Relaxed surfaces of NaBa12Ag6 (Im-3)

Miller indices refer to the conventional cell with roughly a = 12.1 Å. A slab's termination, or an adsorbate's site, needn't be the most stable one. Unless it was free, the lattice is the bulk crystal's, which may come from another functional.

A (100) slab (12 Ag, 24 Ba and 2 Na atoms, net moment 2.9 μB), relaxed in r2SCAN:
38
Lattice="12.1108 0 0 0 12.1108 0 0 0 26.4013" pbc="T T F"
Ba 2.209 6.055 8.042
Ba 9.902 6.055 8.042
Ba 0 2.057 8.177
Ba 0 10.054 8.177
Ag 6.055 0 8.782
Ba 3.821 2.232 10.131
Ba 8.29 2.232 10.131
Na 6.055 6.055 10.12
Ba 3.821 9.878 10.131
Ba 8.29 9.878 10.131
Ag 0 4.61 10.153
Ag 0 7.501 10.153
Ag 1.409 0 10.611
Ag 10.702 0 10.611
Ag 6.055 0 11.598
Ba 2.314 6.055 12.377
Ba 9.797 6.055 12.377
Ba 0 2.332 12.631
Ba 0 9.779 12.631
Ba 6.055 3.724 13.77
Ba 6.055 8.387 13.77
Ba 3.742 0 14.025
Ba 8.369 0 14.025
Ag 0 6.055 14.803
Ag 4.647 6.055 15.791
Ag 7.464 6.055 15.791
Ag 6.055 1.445 16.248
Ag 6.055 10.666 16.248
Na 0 0 16.282
Ba 2.235 3.823 16.27
Ba 9.876 3.823 16.27
Ba 2.235 8.288 16.27
Ba 9.876 8.288 16.27
Ag 0 6.055 17.619
Ba 6.055 3.999 18.224
Ba 6.055 8.112 18.224
Ba 3.847 0 18.359
Ba 8.264 0 18.359

A (100) slab (12 Ag, 24 Ba and 2 Na atoms, net moment 6 μB), relaxed in r2SCAN with the first 10 atoms held:
38
Lattice="12.1108 0 0 0 12.1108 0 0 0 29.5415" pbc="T T F"
Ag 6.055 0 13.165
Ba 0 2.212 14.016
Ba 2.273 6.055 13.955
Ba 9.838 6.055 13.955
Ba 0 9.898 14.016
Ba 6.055 3.843 15.526
Ba 6.055 8.268 15.526
Ba 3.782 0 15.586
Ba 8.328 0 15.586
Ag 0 6.055 16.377
Ba 3.722 0 8.135
Ba 8.389 0 8.135
Ba 0 2.219 9.548
Ba 0 9.892 9.548
Ag 6.055 0 10.408
Ag 1.463 0 11.645
Ag 10.648 0 11.645
Ba 3.866 2.329 11.778
Ba 8.245 2.329 11.778
Ag 0 4.668 11.788
Na 6.055 6.055 11.836
Ag 0 7.443 11.788
Ba 3.866 9.782 11.778
Ba 8.245 9.782 11.778
Na 0 0 17.706
Ag 6.055 1.388 17.754
Ba 2.19 3.726 17.763
Ba 9.921 3.726 17.763
Ba 2.19 8.384 17.763
Ba 9.921 8.384 17.763
Ag 6.055 10.723 17.754
Ag 4.592 6.055 17.896
Ag 7.519 6.055 17.896
Ag 0 6.055 19.134
Ba 6.055 3.837 19.993
Ba 6.055 8.274 19.993
Ba 2.333 6.055 21.407
Ba 9.777 6.055 21.407

A (110) slab (24 Ag, 48 Ba and 4 Na atoms, net moment 2.7 μB), relaxed in r2SCAN:
76
Lattice="10.4883 0 0 -3.4961 19.7769 0 0 0 32.9273" pbc="T T F"
Na -3.442 19.756 8.134
Ba 7.073 12.511 8.947
Ba 3.546 2.365 9.139
Ag 5.79 4.83 9.128
Ag -0.387 13.724 9.139
Ba 9.287 3.977 9.411
Ba -0.12 17.257 9.43
Ba 6.96 7.937 9.609
Ba 2.86 13.81 9.682
Ba 2.634 6.505 10.374
Ba 0.132 10.258 10.418
Ba 6.998 0.05 10.683
Ba 6.034 16.502 10.805
Ag -0.83 6.83 11.158
Ag 2.47 16.556 11.449
Ag 7.756 11.119 11.947
Ag 6.042 13.431 12.001
Ba 0.96 0.712 12.078
Ba 4.366 10.446 12.13
Ag 2.81 3.709 12.2
Ag 4.435 1.384 12.28
Ba 6.153 4.394 12.305
Ba -0.881 14.149 12.298
Ag 0.988 8.102 12.908
Ag 4.149 17.76 13.401
Ba 0.053 4.775 13.721
Ba 8.026 8.322 13.805
Ba 0.765 18.188 13.858
Ba 3.419 14.448 13.95
Ba 7.93 0.971 14.839
Ba 3.552 7.141 14.822
Ba 0.9 10.777 14.927
Ba 6.993 17.019 14.997
Ba 7.017 12.374 15.186
Ag 0.878 0.505 15.438
Ba 3.553 2.501 15.38
Ag 4.271 10.55 15.466
Na 7.063 4.999 16.432
Na -0.07 14.778 16.495
Ag 2.721 9.227 17.461
Ba 3.439 17.276 17.547
Ag 6.114 19.272 17.489
Ba -0.025 7.403 17.742
Ba -0.001 2.758 17.93
Ba 6.092 9 18
Ba 3.44 12.636 18.105
Ba -0.938 18.806 18.088
Ba 3.573 5.329 18.977
Ba 6.227 1.588 19.07
Ba -1.034 11.455 19.122
Ba 6.939 15.002 19.206
Ag 2.843 2.017 19.526
Ag 6.004 11.675 20.019
Ba 7.873 5.628 20.63
Ba 0.839 15.383 20.622
Ag 2.557 18.393 20.647
Ag 4.182 16.068 20.727
Ba 2.626 9.331 20.797
Ba 6.032 19.065 20.849
Ag 0.95 6.346 20.926
Ag -0.764 8.657 20.98
Ag 4.522 3.221 21.478
Ag 7.822 12.947 21.769
Ba 0.958 3.275 22.122
Ba -0.006 19.727 22.244
Ba 6.86 9.519 22.509
Ba 4.358 13.272 22.553
Ba 4.132 5.967 23.245
Ba 0.032 11.84 23.319
Ba 7.112 2.52 23.497
Ba -2.295 15.8 23.516
Ag 7.379 6.053 23.788
Ag 1.202 14.947 23.8
Ba 3.446 17.412 23.789
Ba -0.081 7.265 23.98
Na 10.435 0.021 24.793

A (211) slab (18 Ag, 36 Ba and 3 Na atoms, net moment 2.5 μB), relaxed in r2SCAN:
57
Lattice="10.4883 0 0 0 17.1273 0 0 0 31.2065" pbc="T T F"
Ba 7.417 9.831 8.149
Ba 0.204 6.726 8.388
Ba 2.209 11.186 8.938
Ag 9.299 12.241 9.255
Ba 4.551 7.187 9.852
Ag 0.295 3.718 10.024
Ba 7.575 4.25 10.343
Ba 3.363 2.649 10.356
Ag 8.183 7.504 10.457
Na 6.97 0.085 10.745
Ba 0.093 14.759 10.94
Ba 6.145 12.939 11.122
Ag 6.47 9.593 11.423
Ba 9.769 10.201 11.766
Ag 2.623 12.79 11.889
Ba 0.919 5.935 12.397
Ag 4.449 5.132 12.456
Ba 10.355 1.671 12.9
Ba 3.565 9.777 13.069
Ba 3.589 16.089 13.079
Ba 7.049 7.026 13.608
Ag 2.724 3.208 13.656
Ba 6.061 2.602 14.099
Ag 4.408 12.948 14.125
Ba 7.921 15.548 14.612
Ba 0.99 12.845 14.886
Ag 0.808 16.164 14.916
Ba 7.021 11.271 15.358
Na 0 8.564 15.603
Ba 3.468 5.856 15.848
Ag 9.68 0.964 16.291
Ba 9.498 4.283 16.32
Ba 2.568 1.579 16.595
Ag 6.08 4.179 17.082
Ba 4.428 14.525 17.108
Ba 3.439 10.101 17.598
Ag 7.765 13.919 17.551
Ba 6.899 1.038 18.127
Ba 6.923 7.35 18.138
Ba 0.133 15.456 18.306
Ba 9.569 11.192 18.809
Ag 6.039 11.995 18.751
Ag 7.865 4.337 19.318
Ba 0.719 6.926 19.44
Ag 4.018 7.534 19.784
Ba 4.343 4.188 20.084
Ba 10.395 2.368 20.266
Na 3.518 17.042 20.462
Ag 2.305 9.623 20.75
Ba 2.913 12.877 20.863
Ba 7.125 14.479 20.85
Ag 10.194 13.41 21.182
Ba 5.937 9.941 21.355
Ag 1.189 4.886 21.951
Ba 8.279 5.941 22.268
Ba 10.284 10.401 22.818
Ba 3.071 7.296 23.057

A (310) slab (18 Ag, 36 Ba and 3 Na atoms, net moment 4.8 μB), relaxed in r2SCAN with the first 26 atoms held:
57
Lattice="12.1108 0 0 -6.0554 19.1489 0 0 0 29.0947" pbc="T T F"
Ba 6.055 18.208 12.098
Ba -3.843 14.123 12.391
Ba 3.843 14.123 12.391
Na 0 7.66 12.632
Ba 3.843 1.196 12.874
Ba 8.268 1.196 12.874
Ba 0 16.26 13.167
Ba 3.782 9.758 13.332
Ba 8.328 9.758 13.332
Ba 0 3.372 13.535
Ag 6.055 7.21 13.981
Ag 6.055 12.055 14.098
Ag -1.422 13.404 14.547
Ag 1.422 13.404 14.547
Ag 6.055 14.753 14.997
Ag 0 0.45 15.113
Ba 6.055 4.288 15.56
Ba -3.782 17.05 15.763
Ba 3.782 17.05 15.763
Ba 0 10.548 15.927
Ba 2.212 6.463 16.221
Ba 9.898 6.463 16.221
Na 6.055 0 16.462
Ba -3.843 12.685 16.704
Ba 3.843 12.685 16.704
Ba 6.055 8.601 16.997
Ba 0 0.448 8.066
Ba 3.944 2.464 8.666
Ba 8.166 2.464 8.666
Na 6.055 15.438 8.906
Ba 0 4.752 9.371
Ba -2.288 17.298 9.538
Ba 2.288 17.298 9.538
Ag 0 14.856 10.281
Ag 6.055 0.396 10.432
Ag 1.438 2.007 10.69
Ag 10.673 2.007 10.69
Ag 6.055 3.135 11.261
Ag 6.055 8.131 11.329
Ba 0 11.94 11.807
Ba 3.829 5.546 11.863
Ba 8.282 5.546 11.863
Ba 2.228 2.134 17.243
Ba 9.883 2.134 17.243
Ba 0 14.862 17.28
Ag 6.055 18.692 17.765
Ag 0 4.552 17.857
Ag 4.614 5.624 18.4
Ag 7.497 5.624 18.4
Ag 0 7.31 18.649
Ag 0 11.961 18.805
Ba -2.301 9.544 19.544
Ba 2.301 9.544 19.544
Ba 6.055 2.918 19.741
Ba 2.112 5.257 20.442
Ba 9.999 5.257 20.442
Ba 6.055 7.214 21.021

A (111) slab (18 Ag, 36 Ba and 3 Na atoms, net moment 1.7 μB), relaxed in r2SCAN with the first 19 atoms held:
57
Lattice="17.1273 0 0 8.5636 14.8327 0 0 0 24.6052" pbc="T T F"
Ba 12.888 0.641 11.396
Ba 2.675 3.351 11.396
Ba 10.128 10.841 11.396
Ag 9.569 0.58 11.482
Ag 4.282 6.255 11.482
Ag 11.84 7.997 11.482
Na 0 0 12.303
Ba 6.999 2.759 12.338
Ba 11.238 4.682 12.338
Ba 7.453 7.392 12.338
Ba 18.238 7.441 12.268
Ba 14.453 10.151 12.268
Ba 18.692 12.074 12.268
Ag 13.851 6.836 13.123
Ag 21.409 8.577 13.123
Ag 16.122 14.252 13.123
Ba 15.563 3.992 13.209
Ba 23.016 11.482 13.209
Ba 12.803 14.192 13.209
Ba 18.697 6.056 8.06
Ba 13.024 10.445 8.06
Ba 19.661 13.164 8.06
Ag 13.203 0.985 8.206
Ag 2.815 2.906 8.206
Ag 9.673 10.942 8.206
Ba 16.255 2.464 8.693
Ba 10.072 2.61 8.724
Ba 5.788 4.805 8.724
Ba 9.831 7.417 8.724
Ba 23.993 12.845 8.693
Ba 11.134 14.356 8.693
Na 17.127 9.888 8.992
Ba 14.344 6.494 9.738
Ba 21.459 9.175 9.738
Ba 15.579 13.996 9.738
Ag 4.914 1.677 9.792
Ag 13.218 3.417 9.792
Ag 7.559 9.739 9.792
Ag 18.132 5.094 14.814
Ag 12.473 11.415 14.814
Ag 20.777 13.156 14.814
Ba 10.112 0.837 14.868
Ba 4.232 5.657 14.868
Ba 11.347 8.339 14.868
Na 8.564 4.944 15.613
Ba 14.557 0.477 15.912
Ba 1.698 1.987 15.912
Ba 15.86 7.415 15.881
Ba 19.903 10.027 15.881
Ba 15.619 12.222 15.881
Ba 9.436 12.369 15.912
Ag 16.018 3.891 16.4
Ag 22.876 11.927 16.4
Ag 12.488 13.848 16.4
Ba 6.03 1.669 16.545
Ba 12.667 4.388 16.545
Ba 6.994 8.776 16.545

A (321) slab (24 Ag, 48 Ba and 4 Na atoms, net moment 3.3 μB), relaxed in r2SCAN with the first 36 atoms held:
76
Lattice="10.4883 0 0 -3.4961 26.1623 0 0 0 27.5968" pbc="T T F"
Ag -0.821 26.106 11.322
Ba 3.461 17.942 11.385
Ba 4.403 22.3 11.621
Ag 7.813 11.927 11.702
Ba 6.086 0.422 11.793
Ag -2.675 21.653 11.8
Ba 6.957 4.799 11.932
Ba 2.59 3.191 12.008
Na 3.496 7.475 12.18
Ba 0.035 10.151 12.428
Ba 4.403 11.759 12.352
Ba 0.907 14.528 12.567
Ag 6.171 19.459 12.56
Ag 9.667 3.022 12.658
Ba -0.907 18.812 12.739
Ag 4.317 15.007 13.038
Ba 0.035 23.17 12.975
Ba 6.957 25.846 13.223
Ba 0.035 5.922 14.373
Ba 6.957 8.598 14.621
Ag 2.675 16.762 14.558
Ag 0.821 2.584 14.938
Ba 7.899 12.957 14.858
Ag 0.821 12.309 15.037
Ba 6.086 17.24 15.03
Ba 2.59 20.01 15.245
Ba 6.957 21.618 15.169
Na 3.496 24.294 15.417
Ba 7.899 2.415 15.588
Ba 3.531 0.807 15.665
Ba 4.403 5.184 15.804
Ag -0.821 10.115 15.797
Ag -0.821 19.841 15.895
Ba 2.59 9.468 15.976
Ba 3.531 13.827 16.212
Ag 7.813 5.663 16.275
Ba 3.597 24.203 7.935
Ba 3.546 0.993 8.271
Ba 4.386 5.453 8.278
Ba 2.956 10.075 8.582
Ba -1.086 12.644 8.733
Ag 7.627 5.158 8.81
Ba 3.618 14.407 8.804
Ag 4.011 20.851 8.768
Ag -0.22 9.509 9.124
Na -0.052 16.793 9.086
Ba 6.926 19.389 9.228
Ba 0.75 21.022 9.237
Ba 9.406 2.036 9.385
Ag 6.007 2.846 9.439
Ba -2.538 23.885 9.356
Ag 5.983 12.13 9.498
Ba 0.187 6.305 9.776
Ba 7.092 8.874 9.891
Ag 0.942 24.292 9.914
Ba 7.057 15.251 11.237
Ba -0.065 16.518 16.36
Ag 6.051 7.477 17.683
Ba -0.1 22.895 17.706
Ba 6.806 25.463 17.82
Ag 1.009 19.639 18.099
Ag 4.482 2.76 18.158
Ba 1.082 3.57 18.211
Ba -0.958 7.884 18.241
Ba 6.242 10.747 18.36
Ba 0.066 12.379 18.369
Na 7.044 14.976 18.511
Ag 7.212 22.26 18.473
Ag 2.861 0.449 18.787
Ag 2.981 10.917 18.829
Ba 3.374 17.362 18.793
Ba -2.41 19.125 18.864
Ba 4.036 21.694 19.015
Ba 6.102 0.154 19.319
Ba 6.943 4.613 19.325
Ba 3.395 7.566 19.662
